Relaxed structures: Fm-3m KI(100) on I-4 Cu2ZnSnS4(100)

5 cells of KI(100) on 2 of Cu2ZnSnS4(100), with [031] along [001]; the film is strained by −2.7% and −2.9% in the plane and +0.5% along its normal. The learned potential PET-MAD placed the film on the substrate, for up to three pairs of terminations. DFT then relaxed up to 6 Å on each side of the interface, with the rest of the substrate held and the rest of the film rigid, and the same atoms of each slab alone.

The interface (36 Cu, 30 I, 30 K, 72 S, 18 Sn and 18 Zn atoms), relaxed in r2SCAN+rVV10:
204
Lattice="0 10.7689 0 -10.7916 0 0 0 0 60.48" pbc="T T F"
S -6.854 6.584 7.641
S -1.458 6.584 7.641
S -9.363 9.623 7.577
S -3.967 9.623 7.577
Sn -8.13 8.156 8.89
Sn -2.735 8.156 8.89
Zn -5.644 5.97 9.341
Zn -0.248 5.97 9.341
Cu -10.537 10.191 9.283
Cu -5.141 10.191 9.283
Cu -8.105 2.675 10.109
Cu -2.709 2.675 10.109
S -9.551 1.166 10.435
S -4.156 1.166 10.435
S -6.653 4.163 10.487
S -1.258 4.163 10.487
S -9.369 6.748 10.585
S -3.973 6.748 10.585
S -6.733 9.38 10.565
S -1.338 9.38 10.565
Cu -10.773 8.05 11.846
Cu -5.377 8.05 11.846
Cu -8.063 5.372 11.862
Cu -2.667 5.372 11.862
Zn -8.083 10.719 11.859
Zn -2.687 10.719 11.859
Sn -10.763 2.676 11.95
Sn -5.367 2.676 11.95
S -6.69 6.687 13.161
S -1.294 6.687 13.161
S -9.53 9.462 13.199
S -4.134 9.462 13.199
S -6.816 1.28 13.324
S -1.42 1.28 13.324
S -9.329 4.11 13.296
S -3.933 4.11 13.296
Cu -5.396 0 14.588
Cu 0 0 14.588
Cu -8.094 2.692 14.588
Cu -2.698 2.692 14.588
Zn -5.396 5.385 14.588
Zn 0 5.385 14.588
Sn -8.094 8.077 14.588
Sn -2.698 8.077 14.588
S -9.399 1.3 15.858
S -4.003 1.3 15.858
S -6.823 4.085 15.893
S -1.428 4.085 15.893
S -9.486 6.684 16.015
S -4.091 6.684 16.015
S -6.666 9.469 15.98
S -1.27 9.469 15.98
Zn -8.094 0 17.286
Zn -2.698 0 17.286
Sn -5.396 2.692 17.286
Sn 0 2.692 17.286
Cu -8.094 5.385 17.286
Cu -2.698 5.385 17.286
Cu -5.396 8.077 17.286
Cu 0 8.077 17.286
S -6.701 6.684 18.556
S -1.305 6.684 18.556
S -9.521 9.469 18.591
S -4.125 9.469 18.591
S -6.789 1.3 18.713
S -1.393 1.3 18.713
S -9.364 4.085 18.678
S -3.968 4.085 18.678
Cu -5.396 0 19.984
Cu 0 0 19.984
Cu -8.094 2.692 19.984
Cu -2.698 2.692 19.984
Zn -5.396 5.385 19.984
Zn 0 5.385 19.984
Sn -8.094 8.077 19.984
Sn -2.698 8.077 19.984
S -9.399 1.3 21.254
S -4.003 1.3 21.254
S -6.823 4.085 21.289
S -1.428 4.085 21.289
S -9.486 6.684 21.411
S -4.091 6.684 21.411
S -6.666 9.469 21.376
S -1.27 9.469 21.376
Zn -8.094 0 22.681
Zn -2.698 0 22.681
Sn -5.396 2.692 22.681
Sn 0 2.692 22.681
Cu -8.094 5.385 22.681
Cu -2.698 5.385 22.681
Cu -5.396 8.077 22.681
Cu 0 8.077 22.681
S -6.701 6.684 23.952
S -1.305 6.684 23.952
S -9.521 9.469 23.987
S -4.125 9.469 23.987
S -6.789 1.3 24.109
S -1.393 1.3 24.109
S -9.364 4.085 24.074
S -3.968 4.085 24.074
Cu -5.396 0 25.379
Cu 0 0 25.379
Cu -8.094 2.692 25.379
Cu -2.698 2.692 25.379
Zn -5.396 5.385 25.379
Zn 0 5.385 25.379
Sn -8.094 8.077 25.379
Sn -2.698 8.077 25.379
S -9.363 1.276 26.655
S -3.964 1.274 26.651
S -6.864 4.117 26.673
S -1.468 4.117 26.674
S -9.503 6.686 26.809
S -4.112 6.691 26.809
S -6.645 9.456 26.772
S -1.247 9.456 26.769
Sn -5.434 2.668 27.996
Sn -0.038 2.672 28.006
Cu -8.148 5.355 28.11
Cu -2.746 5.37 28.106
Cu -5.427 8.047 28.147
Cu -0.026 8.047 28.137
Zn -8.079 10.719 28.118
Zn -2.672 10.728 28.114
S -6.828 6.728 29.39
S -1.451 6.766 29.384
S -9.403 9.339 29.39
S -4.026 9.375 29.382
S -6.645 1.201 29.548
S -4.129 4.131 29.472
S -9.559 4.162 29.489
S -1.215 1.172 29.556
Cu -8.088 2.706 29.923
Cu -2.67 2.667 29.924
Zn -10.605 5.944 30.633
Zn -5.141 5.925 30.588
Cu -5.622 10.232 30.588
Cu -0.176 10.198 30.63
Sn -8.047 8.12 31.104
Sn -2.647 8.199 31.093
S -9.402 6.593 32.336
S -3.935 6.59 32.274
S -6.774 9.644 32.31
S -1.38 9.709 32.35
I -5.472 2.919 34.802
I -9.797 0.788 35.042
I -1.152 5.006 34.972
K -0.076 8.282 35.124
K -2.261 1.751 35.174
K -8.691 4.03 35.209
K -4.385 6.118 35.424
K -6.574 10.465 35.387
I -7.59 7.225 35.481
I -3.376 9.333 35.472
K -9.812 0.745 38.686
I -2.243 1.853 38.718
K -5.47 2.907 38.665
I -8.697 3.965 38.736
K -1.127 5.066 38.676
I -0.076 8.289 38.737
I -6.565 10.473 38.84
I -4.373 6.111 38.853
K -7.626 7.218 38.865
K -3.314 9.371 38.857
I -9.786 0.755 42.295
K -2.231 1.831 42.295
I -5.469 2.908 42.295
K -8.706 3.985 42.295
I -1.152 5.062 42.295
K -4.39 6.139 42.295
I -7.627 7.216 42.295
K -0.073 8.293 42.295
I -3.311 9.37 42.295
K -6.548 10.447 42.295
K -9.786 0.755 45.821
I -2.231 1.831 45.821
K -5.469 2.908 45.821
I -8.706 3.985 45.821
K -1.152 5.062 45.821
I -4.39 6.139 45.821
K -7.627 7.216 45.821
I -0.073 8.293 45.821
K -3.311 9.37 45.821
I -6.548 10.447 45.821
I -9.776 0.759 49.319
K -2.223 1.835 49.347
I -5.46 2.913 49.319
K -8.698 3.989 49.347
I -1.143 5.066 49.319
K -4.381 6.142 49.347
I -7.618 7.22 49.319
K -0.064 8.296 49.347
I -3.301 9.374 49.319
K -6.539 10.45 49.347
K -9.779 0.756 52.811
K -5.463 2.91 52.811
K -1.146 5.063 52.811
K -7.621 7.217 52.811
K -3.305 9.371 52.811
I -2.227 1.834 52.873
I -8.701 3.987 52.873
I -4.385 6.141 52.873
I -0.068 8.295 52.873
I -6.543 10.449 52.873

The strained slab of Fm-3m KI(100) alone (30 I and 30 K atoms), relaxed in r2SCAN+rVV10:
60
Lattice="0 10.7689 0 -10.7916 0 0 0 0 30.72" pbc="T T F"
I -9.774 0.763 6.545
I -5.458 2.917 6.545
I -1.141 5.07 6.545
I -7.616 7.224 6.545
I -3.299 9.378 6.545
K -2.219 1.839 6.613
K -8.694 3.993 6.613
K -4.377 6.147 6.613
K -0.061 8.3 6.613
K -6.535 10.454 6.613
K -9.775 0.76 10.072
I -2.222 1.837 10.101
K -5.459 2.914 10.072
I -8.697 3.991 10.101
K -1.142 5.068 10.072
I -4.381 6.144 10.101
K -7.617 7.221 10.072
I -0.064 8.298 10.101
K -3.3 9.375 10.072
I -6.539 10.452 10.101
I -9.78 0.76 13.597
K -2.225 1.837 13.597
I -5.463 2.914 13.597
K -8.701 3.991 13.597
I -1.146 5.068 13.597
K -4.384 6.145 13.597
I -7.621 7.221 13.597
K -0.067 8.298 13.597
I -3.305 9.375 13.597
K -6.542 10.452 13.597
K -9.78 0.76 17.122
I -2.225 1.837 17.122
K -5.463 2.914 17.122
I -8.701 3.991 17.122
K -1.146 5.068 17.122
I -4.384 6.145 17.122
K -7.621 7.221 17.122
I -0.067 8.298 17.122
K -3.305 9.375 17.122
I -6.542 10.452 17.122
I -9.77 0.764 20.62
K -2.217 1.84 20.648
I -5.454 2.918 20.62
K -8.692 3.994 20.648
I -1.137 5.072 20.62
K -4.375 6.148 20.648
I -7.612 7.226 20.62
K -0.058 8.302 20.648
I -3.295 9.38 20.62
K -6.533 10.456 20.648
K -9.774 0.761 24.112
K -5.457 2.915 24.112
K -1.14 5.069 24.112
K -7.615 7.223 24.112
K -3.299 9.377 24.112
I -2.221 1.839 24.175
I -8.696 3.993 24.175
I -4.379 6.147 24.175
I -0.062 8.3 24.175
I -6.537 10.454 24.175

The interface (36 Cu, 30 I, 30 K, 72 S, 18 Sn and 18 Zn atoms), relaxed in r2SCAN+rVV10:
204
Lattice="0 10.7689 0 -10.7916 0 0 0 0 60.48" pbc="T T F"
S -8.949 4.797 7.888
S -3.553 4.797 7.888
S -7.422 6.274 7.992
S -2.027 6.274 7.992
Sn -8.668 8.341 9.102
Sn -3.272 8.341 9.102
Zn -5.405 5.524 9.278
Zn -0.009 5.524 9.278
Cu -8.528 3.329 9.477
Cu -3.132 3.329 9.477
Cu -10.445 10.395 9.867
Cu -5.049 10.395 9.867
S -9.293 1.409 10.41
S -3.897 1.409 10.41
S -6.723 4.079 10.563
S -1.327 4.079 10.563
S -6.783 9.297 10.575
S -1.387 9.297 10.575
S -9.54 6.74 10.786
S -4.144 6.74 10.786
Cu -8.086 5.37 11.881
Cu -2.69 5.37 11.881
Zn -8.018 10.751 11.874
Zn -2.622 10.751 11.874
Sn -10.755 2.68 11.965
Sn -5.36 2.68 11.965
Cu -5.447 8.118 12.028
Cu -0.051 8.118 12.028
S -6.726 6.667 13.233
S -1.33 6.667 13.233
S -9.498 9.521 13.243
S -4.102 9.521 13.243
S -9.333 4.083 13.341
S -3.938 4.083 13.341
S -6.78 1.289 13.359
S -1.385 1.289 13.359
Cu -5.396 0 14.638
Cu 0 0 14.638
Cu -8.094 2.692 14.638
Cu -2.698 2.692 14.638
Zn -5.396 5.385 14.638
Zn 0 5.385 14.638
Sn -8.094 8.077 14.638
Sn -2.698 8.077 14.638
S -9.399 1.3 15.909
S -4.003 1.3 15.909
S -6.823 4.085 15.943
S -1.428 4.085 15.943
S -6.666 9.469 16.031
S -1.27 9.469 16.031
S -9.486 6.684 16.066
S -4.091 6.684 16.066
Zn -8.094 0 17.336
Zn -2.698 0 17.336
Sn -5.396 2.692 17.336
Sn 0 2.692 17.336
Cu -8.094 5.385 17.336
Cu -2.698 5.385 17.336
Cu -5.396 8.077 17.336
Cu 0 8.077 17.336
S -6.701 6.684 18.606
S -1.305 6.684 18.606
S -9.521 9.469 18.641
S -4.125 9.469 18.641
S -9.364 4.085 18.729
S -3.968 4.085 18.729
S -6.789 1.3 18.763
S -1.393 1.3 18.763
Cu -5.396 0 20.034
Cu 0 0 20.034
Cu -8.094 2.692 20.034
Cu -2.698 2.692 20.034
Zn -5.396 5.385 20.034
Zn 0 5.385 20.034
Sn -8.094 8.077 20.034
Sn -2.698 8.077 20.034
S -9.399 1.3 21.304
S -4.003 1.3 21.304
S -6.823 4.085 21.339
S -1.428 4.085 21.339
S -6.666 9.469 21.427
S -1.27 9.469 21.427
S -9.486 6.684 21.461
S -4.091 6.684 21.461
Zn -8.094 0 22.732
Zn -2.698 0 22.732
Sn -5.396 2.692 22.732
Sn 0 2.692 22.732
Cu -8.094 5.385 22.732
Cu -2.698 5.385 22.732
Cu -5.396 8.077 22.732
Cu 0 8.077 22.732
S -6.701 6.684 24.002
S -1.305 6.684 24.002
S -9.521 9.469 24.037
S -4.125 9.469 24.037
S -9.364 4.085 24.125
S -3.968 4.085 24.125
S -6.789 1.3 24.159
S -1.393 1.3 24.159
Cu -5.396 0 25.43
Cu 0 0 25.43
Cu -8.094 2.692 25.43
Cu -2.698 2.692 25.43
Zn -5.396 5.385 25.43
Zn 0 5.385 25.43
Sn -8.094 8.077 25.43
Sn -2.698 8.077 25.43
S -9.414 1.294 26.704
S -4.04 1.343 26.698
S -6.803 4.059 26.727
S -1.457 4.089 26.741
S -9.507 6.707 26.836
S -4.045 6.653 26.847
S -6.707 9.53 26.814
S -1.261 9.469 26.822
Cu -5.37 8.125 28.018
Sn -0.046 2.663 28.129
Cu -8.095 5.414 28.066
Zn -2.77 10.765 28.084
Sn -5.362 2.744 28.216
Cu -2.685 5.418 28.235
Cu -10.788 8.079 28.185
Zn -8.209 10.755 28.212
S -6.636 6.707 29.188
S -4.02 9.356 29.35
S -9.39 4.096 29.394
S -1.237 6.677 29.439
S -9.421 9.323 29.534
S -1.472 1.266 29.6
S -6.892 1.401 29.652
S -3.925 4.119 29.668
Cu -5.716 10.415 30.157
Cu -0.513 10.156 30.315
Cu -7.697 3.264 30.575
Cu -2.194 3.11 30.7
Zn -5.287 5.759 30.827
Zn -10.668 5.404 30.878
Sn -7.424 8.381 30.914
Sn -2.302 8.371 31.034
S -7.186 4.785 32.043
S -8.688 6.302 32.022
S -1.331 4.332 32.208
S -4.026 7.078 32.178
I -8.088 0.008 34.098
K -0.522 1.258 34.562
I -3.821 2.121 34.591
I -1.478 8.741 34.642
K -4.83 9.593 34.677
K -2.731 5.466 34.8
K -6.994 3.239 34.949
K -9.111 7.594 35.038
I -10.188 4.357 35.136
I -5.977 6.476 35.261
K -8.054 0.067 38.316
I -0.478 1.132 38.261
K -3.706 2.23 38.281
K -1.604 8.698 38.339
I -4.83 9.785 38.298
I -6.96 3.268 38.442
I -2.643 5.463 38.389
K -10.208 4.368 38.541
I -9.155 7.63 38.473
K -5.89 6.533 38.574
I -8.053 0.074 41.935
K -0.499 1.151 41.935
I -3.736 2.228 41.935
K -6.973 3.305 41.935
I -10.211 4.382 41.935
K -2.657 5.459 41.935
I -5.894 6.536 41.935
K -9.132 7.613 41.935
I -1.578 8.69 41.935
K -4.815 9.767 41.935
K -8.053 0.074 45.46
I -0.499 1.151 45.46
K -3.736 2.228 45.46
I -6.973 3.305 45.46
K -10.211 4.382 45.46
I -2.657 5.459 45.46
K -5.894 6.536 45.46
I -9.132 7.613 45.46
K -1.578 8.69 45.46
I -4.815 9.767 45.46
I -8.043 0.079 48.958
K -0.49 1.155 48.986
I -3.727 2.233 48.958
K -6.965 3.309 48.986
I -10.201 4.386 48.958
K -2.648 5.462 48.986
I -5.885 6.54 48.958
K -9.123 7.616 48.986
I -1.568 8.694 48.958
K -4.806 9.77 48.986
K -8.047 0.076 52.45
I -0.494 1.153 52.513
K -3.73 2.23 52.45
I -6.969 3.307 52.513
K -10.205 4.383 52.45
I -2.652 5.461 52.513
K -5.888 6.537 52.45
I -9.127 7.615 52.513
K -1.572 8.691 52.45
I -4.81 9.769 52.513
